Relaxed structures: Im-3m Nb(111) on Fm-3m Na2S(111)

1 cell of Nb(111) on 1 of Na2S(111), with [1-10] along [10-1]; the film is strained by −1.7% and −1.7% in the plane and +3.2% along its normal. The learned potential PET-MAD placed the film on the substrate, for up to three pairs of terminations. DFT then relaxed up to 6 Å on each side of the interface, with the rest of the substrate held and the rest of the film rigid, and the same atoms of each slab alone.

The interface (Na10Nb13S5), relaxed in r2SCAN+rVV10:
28
Lattice="4.5791 0 0 -2.2896 3.9656 0 0 0 43.2" pbc="T T F"
Na 2.295 1.322 6.808
S 0.008 2.645 7.661
Na 0.011 0.006 8.638
Na -0.006 2.64 10.49
S 0 0 11.422
Na 2.29 1.322 12.357
Na 0 0 14.226
S 2.29 1.322 15.161
Na 0 2.644 16.096
Na 2.29 1.322 17.965
S -0.002 2.643 18.898
Na 2.287 3.965 19.793
Na -0.008 2.642 21.753
S 2.281 3.963 22.555
Na 2.277 1.322 23.483
Nb 4.563 0 25.161
Nb -0.009 2.639 26.018
Nb 2.248 1.336 26.867
Nb 2.274 3.965 27.946
Nb -0.001 2.634 28.855
Nb 2.286 1.314 29.862
Nb -2.242 3.929 30.844
Nb 0.045 2.607 31.807
Nb 2.332 1.285 32.797
Nb -2.247 3.929 33.735
Nb 0.047 2.607 34.824
Nb 2.335 1.285 35.666
Nb -2.25 3.928 36.393

The strained slab of Im-3m Nb(111) alone (Nb13), relaxed in r2SCAN+rVV10:
13
Lattice="4.5791 0 0 -2.2896 3.9656 0 0 0 25.6" pbc="T T F"
Nb 4.517 0.022 7.294
Nb -0.057 2.662 7.998
Nb 2.213 1.352 8.842
Nb 4.519 0.02 9.931
Nb -0.054 2.661 10.825
Nb 2.234 1.34 11.835
Nb 2.273 3.961 12.803
Nb -0.019 2.639 13.766
Nb 2.268 1.317 14.755
Nb 2.269 3.962 15.694
Nb -0.017 2.639 16.783
Nb 2.271 1.317 17.625
Nb 2.265 3.961 18.352
